Relaxed structures from a DFT study of these cases:
- the reaction In(HCOO)* + F* + HCOOH(g) → In(HCOO)2* + HF(g) at a top In atom (originally bonded to 3 O and 3 F) on fluorinated bixbyite In2O3(111), with 3.4 F per nm²
- the reaction In(HCOO)2* + F* → In vacancy + InF(HCOO)2(g) at a top In atom (originally bonded to 3 O and 3 F) on fluorinated bixbyite In2O3(111), with 3.4 F per nm²
- the reaction In* + 3 F* → In vacancy + InF3(g) at a top In atom (originally bonded to 3 O and 3 F) on fluorinated bixbyite In2O3(111), with 3.4 F per nm²
- the reaction In* + 3 F* + 2 HCOOH(g) → In vacancy + InF(HCOO)2(g) + 2 HF(g) at a top In atom (originally bonded to 3 O and 3 F) on fluorinated bixbyite In2O3(111), with 3.4 F per nm²
- a top In atom (originally bonded to 3 O and 3 F) carrying 1 HCOO (the surface has 1 F fewer) on fluorinated bixbyite In2O3(111), with 3.4 F per nm²
- a top In atom (originally bonded to 3 O and 3 F) carrying 2 HCOO (the surface has 2 F fewer) on fluorinated bixbyite In2O3(111), with 3.4 F per nm²

They can include metastable forms and reference structures, such as a clean host or a free molecule. Learned potentials proposed many of the starting structures, and made any amorphous part.

A slab (2 C, 10 F, 2 H, 48 In and 70 O atoms), relaxed in r2SCAN+rVV10 with the first 43 atoms held:
132
Lattice="14.3236 0 0 -7.1618 12.4046 0 0 0 27.5" pbc="T T F"
F 4.151 0.143 6.001
F 12.12 3.526 6
F 5.206 8.733 6
F -0.077 6.39 6.285
F 1.662 9.144 6.285
F -1.592 9.274 6.285
O 3.451 6.006 6.653
O -3.689 6.41 6.653
O 0.23 12.391 6.653
O 8.844 3.03 6.839
O 5.36 3.228 6.839
O 7.274 6.145 6.839
O 10.521 0.148 6.889
O 2.026 3.216 6.889
O 8.93 9.039 6.889
In -1.907 5.341 7.19
In 3.485 8.084 7.189
In -1.586 11.382 7.19
In 3.672 1.929 7.34
In 7.034 1.99 7.258
In 10.812 2.217 7.339
In 9.079 5.097 7.258
In 5.366 5.315 7.258
In 6.993 8.256 7.339
In -0.003 8.269 7.433
In 1.715 5.209 7.535
In -3.512 8.311 7.535
In 1.789 11.287 7.535
In 0.351 2.24 7.654
In -5.401 10.977 7.653
In 5.042 11.591 7.654
O 1.878 0.639 7.798
O 12.827 1.309 7.797
O 6.772 10.455 7.797
O -0.246 4.362 8.107
O 3.502 10.012 8.106
O -3.265 10.432 8.107
O 5.278 0.785 8.201
O 11.001 4.179 8.202
O 5.2 7.438 8.201
O -1.668 7.31 8.318
O 1.661 7.307 8.317
O -0.001 10.191 8.318
O 7.31 2.245 9.324
O 5.442 4.951 9.324
O 8.723 5.212 9.323
O 10.552 1.845 9.541
O 3.47 2.343 9.538
O 7.446 8.213 9.527
O 1.93 4.871 9.718
O -3.911 8.284 9.701
O 1.969 11.65 9.712
O 0.283 2.01 9.845
O -5.561 11.149 9.831
O 5.264 11.645 9.832
In 6.885 10.177 10.127
In 2.052 0.877 10.177
In 5.405 1.292 10.207
In 12.524 1.335 10.176
In 10.498 4.046 10.206
In 5.566 7.064 10.202
In 0.011 4.117 10.335
In 7.158 4.139 10.347
In -3.583 10.332 10.307
In 3.577 10.358 10.329
In 8.748 1.207 10.465
In 3.822 4.22 10.466
In 1.78 6.928 10.477
In 8.904 6.981 10.457
In -2.058 7.387 10.469
In 0.27 10.487 10.473
O -0.299 6.214 10.8
O 1.919 9.038 10.785
O -1.61 9.524 10.772
O -1.921 3.379 10.944
O 5.176 9.043 10.923
O -3.283 12.382 10.941
O 6.853 0.046 11.116
O 10.851 5.92 11.123
O 3.765 6.434 11.119
O 5.598 3.057 11.36
O 8.876 3.336 11.366
O 7.004 6.038 11.367
O 7.197 10.449 12.25
O 12.603 0.902 12.333
O 1.635 1.016 12.357
O 9.08 0.847 12.465
O 3.343 4.11 12.471
O 9.052 7.48 12.451
O -3.884 10.207 12.495
O 0.247 3.865 12.607
O 3.667 10.689 12.579
O 1.48 6.999 12.789
O -1.865 7.617 12.816
O 0.36 10.198 12.777
In -0.335 6.02 12.986
In 2.109 9.11 12.971
In -1.769 9.677 12.96
In -1.76 3.057 13.099
In 5.387 9.351 13.073
In -3.665 12.35 13.108
In 7.157 12.36 13.1
In 7.269 0.026 13.314
In 3.531 6.089 13.316
In -3.663 6.349 13.319
In 8.917 2.994 13.447
In 5.269 3.198 13.442
In 7.303 6.28 13.447
In 8.756 9.292 13.43
In 10.73 0.219 13.526
In 1.982 2.983 13.531
O -2.012 5.062 13.767
O 3.788 8.151 13.761
O -1.797 11.597 13.761
O 7.045 2.139 13.876
O 8.973 5.074 13.883
O 5.489 5.259 13.864
O 3.756 1.84 13.956
O 10.823 2.327 13.974
O 6.947 8.28 13.994
F -5.494 11.432 14.3
O -0.501 1.562 14.64
F 2.269 4.955 14.639
F -4.127 8.154 14.638
O 5.973 11.058 14.584
F 1.716 11.897 14.634
C 0.187 1.954 15.647
O 1.275 2.534 15.569
C 5.296 11.433 15.606
O 4.288 12.144 15.555
H -0.234 1.767 16.646
H 5.646 11.086 16.589

A slab (2 C, 10 F, 2 H, 48 In and 70 O atoms), relaxed in r2SCAN+rVV10 with the first 43 atoms held:
132
Lattice="14.3236 0 0 -7.1618 12.4046 0 0 0 27.5" pbc="T T F"
F 4.151 0.143 6.001
F 12.12 3.526 6
F 5.206 8.733 6
F -0.077 6.39 6.285
F 1.662 9.144 6.285
F -1.592 9.274 6.285
O 3.451 6.006 6.653
O -3.689 6.41 6.653
O 0.23 12.391 6.653
O 8.844 3.03 6.839
O 5.36 3.228 6.839
O 7.274 6.145 6.839
O 10.521 0.148 6.889
O 2.026 3.216 6.889
O 8.93 9.039 6.889
In -1.907 5.341 7.19
In 3.485 8.084 7.189
In -1.586 11.382 7.19
In 3.672 1.929 7.34
In 7.034 1.99 7.258
In 10.812 2.217 7.339
In 9.079 5.097 7.258
In 5.366 5.315 7.258
In 6.993 8.256 7.339
In -0.003 8.269 7.433
In 1.715 5.209 7.535
In -3.512 8.311 7.535
In 1.789 11.287 7.535
In 0.351 2.24 7.654
In -5.401 10.977 7.653
In 5.042 11.591 7.654
O 1.878 0.639 7.798
O 12.827 1.309 7.797
O 6.772 10.455 7.797
O -0.246 4.362 8.107
O 3.502 10.012 8.106
O -3.265 10.432 8.107
O 5.278 0.785 8.201
O 11.001 4.179 8.202
O 5.2 7.438 8.201
O -1.668 7.31 8.318
O 1.661 7.307 8.317
O -0.001 10.191 8.318
O 7.31 2.236 9.327
O 5.445 4.943 9.322
O 8.716 5.197 9.322
O 3.461 2.332 9.54
O 7.446 8.211 9.533
O 10.568 1.829 9.555
O 1.939 4.878 9.697
O -3.916 8.283 9.696
O 1.97 11.648 9.712
O 0.282 2.011 9.847
O -5.562 11.147 9.832
O 5.273 11.656 9.858
In 6.891 10.177 10.15
In 2.037 0.871 10.188
In 5.402 1.282 10.21
In 12.546 1.33 10.225
In 10.495 4.031 10.206
In 5.568 7.058 10.201
In -0.004 4.144 10.299
In -3.583 10.334 10.304
In 3.578 10.36 10.335
In 7.152 4.124 10.355
In 3.82 4.215 10.449
In 8.905 6.967 10.445
In 8.753 1.203 10.47
In 1.789 6.929 10.468
In -2.064 7.399 10.462
In 0.275 10.485 10.47
O -0.291 6.258 10.765
O 1.919 9.036 10.789
O -1.606 9.537 10.757
O 5.177 9.039 10.919
O -1.931 3.359 10.953
O -3.296 12.392 10.962
O 6.86 0.044 11.12
O 10.864 5.908 11.108
O 3.768 6.428 11.123
O 5.586 3.04 11.369
O 8.872 3.325 11.369
O 6.996 6.021 11.366
O 7.204 10.423 12.282
O 1.597 0.974 12.391
O 3.333 4.089 12.449
O 9.06 7.44 12.437
O 9.096 0.849 12.477
O 12.707 0.933 12.486
O 0.265 3.959 12.454
O -3.871 10.175 12.466
O 3.658 10.687 12.571
O 1.493 6.989 12.804
O -1.868 7.626 12.793
O 0.358 10.196 12.785
In -0.341 6.05 12.95
In -1.772 9.685 12.946
In 2.112 9.108 12.972
In -1.724 3.105 13.112
In 5.385 9.294 13.072
In -3.685 12.336 13.125
In 7.273 0.02 13.315
In 3.509 6.058 13.315
In 10.661 6.33 13.308
In 7.193 12.27 13.262
In 1.896 2.981 13.431
In 7.291 6.229 13.447
In 8.772 9.237 13.421
In 10.749 0.218 13.541
In 8.919 2.97 13.45
In 5.216 3.166 13.45
O -2 5.089 13.761
O 3.776 8.122 13.767
O -1.807 11.61 13.755
O 7.019 2.129 13.867
O 8.972 5.046 13.884
O 5.458 5.226 13.871
O 3.641 1.854 14.01
O 10.849 2.335 13.978
O 6.953 8.219 13.977
F -5.386 11.276 14.314
F 2.235 4.814 14.638
F -4.114 8.104 14.633
O 5.844 10.866 14.598
F 1.717 11.904 14.642
O 0.035 2.725 14.77
O 0.011 0.589 15.374
C -0.075 1.799 15.636
C 5.197 11.285 15.619
O 4.293 12.13 15.565
H 5.471 10.866 16.595
H -0.263 2.093 16.678

A slab (2 C, 10 F, 2 H, 48 In and 70 O atoms), relaxed in r2SCAN+rVV10 with the first 43 atoms held:
132
Lattice="14.3236 0 0 -7.1618 12.4046 0 0 0 27.5" pbc="T T F"
F 4.151 0.143 6.001
F 12.12 3.526 6
F 5.206 8.733 6
F -0.077 6.39 6.285
F 1.662 9.144 6.285
F -1.592 9.274 6.285
O 3.451 6.006 6.653
O -3.689 6.41 6.653
O 0.23 12.391 6.653
O 8.844 3.03 6.839
O 5.36 3.228 6.839
O 7.274 6.145 6.839
O 10.521 0.148 6.889
O 2.026 3.216 6.889
O 8.93 9.039 6.889
In -1.907 5.341 7.19
In 3.485 8.084 7.189
In -1.586 11.382 7.19
In 3.672 1.929 7.34
In 7.034 1.99 7.258
In 10.812 2.217 7.339
In 9.079 5.097 7.258
In 5.366 5.315 7.258
In 6.993 8.256 7.339
In -0.003 8.269 7.433
In 1.715 5.209 7.535
In -3.512 8.311 7.535
In 1.789 11.287 7.535
In 0.351 2.24 7.654
In -5.401 10.977 7.653
In 5.042 11.591 7.654
O 1.878 0.639 7.798
O 12.827 1.309 7.797
O 6.772 10.455 7.797
O -0.246 4.362 8.107
O 3.502 10.012 8.106
O -3.265 10.432 8.107
O 5.278 0.785 8.201
O 11.001 4.179 8.202
O 5.2 7.438 8.201
O -1.668 7.31 8.318
O 1.661 7.307 8.317
O -0.001 10.191 8.318
O 7.31 2.236 9.322
O 5.453 4.945 9.321
O 8.722 5.211 9.323
O 10.554 1.838 9.527
O 3.485 2.336 9.53
O 7.444 8.234 9.556
O 1.942 4.876 9.693
O -3.914 8.296 9.712
O 1.98 11.637 9.715
O 0.293 2.026 9.822
O 5.276 11.641 9.847
O -5.578 11.137 9.859
In 2.057 0.877 10.14
In 12.543 1.357 10.135
In 5.42 1.279 10.205
In 10.496 4.045 10.204
In 5.573 7.072 10.211
In 6.887 10.188 10.235
In 7.16 4.126 10.347
In 0.001 4.15 10.296
In -3.606 10.327 10.336
In 3.593 10.344 10.341
In 8.756 1.199 10.448
In 3.827 4.218 10.445
In 1.79 6.927 10.467
In 8.901 6.978 10.462
In -2.061 7.405 10.471
In 0.272 10.486 10.473
O -0.292 6.263 10.756
O 1.913 9.04 10.798
O -1.627 9.561 10.801
O -1.924 3.396 10.916
O -3.268 12.364 10.93
O 5.202 9.043 10.982
O 6.872 0.039 11.124
O 10.859 5.92 11.11
O 3.77 6.425 11.11
O 5.6 3.034 11.368
O 8.88 3.315 11.36
O 7.005 6.013 11.36
O 1.663 1.005 12.265
O 12.645 0.966 12.268
O 9.111 0.832 12.446
O 3.323 4.077 12.436
O 0.268 3.962 12.467
O 9.078 7.451 12.452
O 7.153 10.507 12.484
O -3.951 10.251 12.61
O 3.681 10.665 12.59
O 1.483 6.969 12.788
O -1.856 7.634 12.787
O 0.378 10.207 12.836
In -0.346 6.042 12.945
In 2.111 9.08 12.981
In -1.785 9.691 12.983
In -1.697 3.08 13.08
In -3.644 12.392 13.085
In -0.004 0.088 13.155
In 5.357 9.289 13.185
In 3.491 6.02 13.306
In 10.668 6.296 13.31
In 0.171 12.402 13.323
In 10.831 0.228 13.419
In 1.894 2.943 13.419
In 8.946 2.938 13.439
In 5.246 3.147 13.447
In 7.283 6.174 13.442
In 8.749 9.166 13.545
O 3.742 8.06 13.747
O -1.99 5.058 13.755
O -1.777 11.626 13.757
O 7.052 2.093 13.872
O 8.974 5.007 13.866
O 5.45 5.19 13.874
O 6.918 8.135 13.948
O 3.676 1.867 13.999
O 10.882 2.297 13.959
F 0.023 2.03 14.281
F 2.166 4.748 14.63
O -5.488 12.097 14.646
F -4.024 7.95 14.653
F 1.957 11.964 14.661
O 5.5 12.176 14.746
O 5.245 10.035 15.33
O -5.617 10.067 15.56
C 5.36 11.223 15.612
C -5.49 11.295 15.644
H -5.363 11.74 16.641
H 5.334 11.532 16.667

A slab (2 C, 10 F, 2 H, 48 In and 70 O atoms), relaxed in r2SCAN+rVV10 with the first 43 atoms held:
132
Lattice="14.3236 0 0 -7.1618 12.4046 0 0 0 27.5" pbc="T T F"
F 4.151 0.143 6.001
F 12.12 3.526 6
F 5.206 8.733 6
F -0.077 6.39 6.285
F 1.662 9.144 6.285
F -1.592 9.274 6.285
O 3.451 6.006 6.653
O -3.689 6.41 6.653
O 0.23 12.391 6.653
O 8.844 3.03 6.839
O 5.36 3.228 6.839
O 7.274 6.145 6.839
O 10.521 0.148 6.889
O 2.026 3.216 6.889
O 8.93 9.039 6.889
In -1.907 5.341 7.19
In 3.485 8.084 7.189
In -1.586 11.382 7.19
In 3.672 1.929 7.34
In 7.034 1.99 7.258
In 10.812 2.217 7.339
In 9.079 5.097 7.258
In 5.366 5.315 7.258
In 6.993 8.256 7.339
In -0.003 8.269 7.433
In 1.715 5.209 7.535
In -3.512 8.311 7.535
In 1.789 11.287 7.535
In 0.351 2.24 7.654
In -5.401 10.977 7.653
In 5.042 11.591 7.654
O 1.878 0.639 7.798
O 12.827 1.309 7.797
O 6.772 10.455 7.797
O -0.246 4.362 8.107
O 3.502 10.012 8.106
O -3.265 10.432 8.107
O 5.278 0.785 8.201
O 11.001 4.179 8.202
O 5.2 7.438 8.201
O -1.668 7.31 8.318
O 1.661 7.307 8.317
O -0.001 10.191 8.318
O 7.311 2.244 9.328
O 5.442 4.951 9.325
O 8.714 5.209 9.324
O 10.558 1.837 9.55
O 3.472 2.341 9.532
O 7.44 8.216 9.534
O 1.93 4.874 9.71
O -3.913 8.278 9.698
O 1.973 11.644 9.716
O 0.281 2.016 9.84
O -5.555 11.135 9.822
O 5.268 11.655 9.849
In 2.057 0.862 10.148
In 5.413 1.288 10.207
In 12.538 1.336 10.199
In 10.481 4.045 10.201
In 5.56 7.07 10.207
In 6.892 10.184 10.153
In 0.001 4.131 10.314
In -3.577 10.326 10.302
In 3.581 10.358 10.336
In 7.149 4.135 10.356
In 8.753 1.204 10.472
In 3.82 4.217 10.457
In 1.785 6.927 10.472
In 8.897 6.979 10.456
In -2.063 7.387 10.468
In 0.275 10.483 10.475
O -0.292 6.237 10.792
O 1.924 9.031 10.797
O -1.602 9.521 10.767
O -1.937 3.382 10.925
O 5.18 9.05 10.936
O -3.263 12.37 10.924
O 6.868 0.046 11.119
O 10.848 5.917 11.125
O 3.76 6.428 11.125
O 5.583 3.05 11.37
O 8.868 3.333 11.37
O 6.99 6.032 11.372
O 1.657 0.968 12.28
O 7.202 10.474 12.276
O 12.666 0.953 12.425
O 9.039 7.477 12.447
O 9.091 0.857 12.478
O 0.218 3.898 12.538
O 3.313 4.094 12.456
O -3.876 10.191 12.48
O 3.667 10.698 12.589
O 1.487 6.975 12.827
O -1.871 7.62 12.811
O 0.364 10.191 12.784
In -0.349 6.033 12.976
In 2.116 9.106 12.982
In -1.768 9.68 12.955
In -1.782 3.101 13.069
In 5.388 9.367 13.094
In -3.666 12.34 13.088
In -7.117 12.376 13.204
In 7.274 0.025 13.316
In 3.493 6.057 13.323
In 10.643 6.355 13.32
In 1.91 2.923 13.428
In 8.754 9.29 13.426
In 8.903 2.994 13.453
In 5.223 3.178 13.452
In 7.273 6.274 13.452
In 10.737 0.229 13.551
O -1.798 11.606 13.747
O -2.022 5.08 13.771
O 3.789 8.132 13.756
O 7.02 2.138 13.869
O 8.95 5.075 13.882
O 5.447 5.244 13.871
O 3.68 1.838 13.987
O 10.827 2.35 13.976
O 6.941 8.274 13.994
F -5.432 11.404 14.303
O 0.326 1.791 14.565
F -4.129 8.145 14.632
O 5.968 11.074 14.589
F 1.711 11.904 14.642
F 2.177 4.755 14.65
C 5.29 11.44 15.624
O 4.292 12.166 15.56
C 0.344 1.698 15.898
H 0.827 2.563 16.385
O -0.119 0.775 16.511
H 5.604 11.048 16.595

A molecule (2 C, 1 F, 2 H, 1 In and 4 O atoms), relaxed in r2SCAN+rVV10:
10
pbc="F F F"
In 0.326 0.137 -0.623
F 1.205 0.504 -2.307
O -0.004 -2.005 -0.249
C -1.222 -1.85 -0.542
O -1.684 -0.72 -0.863
H -1.892 -2.716 -0.518
O 1.546 0.662 1.128
C 0.825 1.684 1.302
O -0.148 1.941 0.539
H 1.048 2.362 2.132
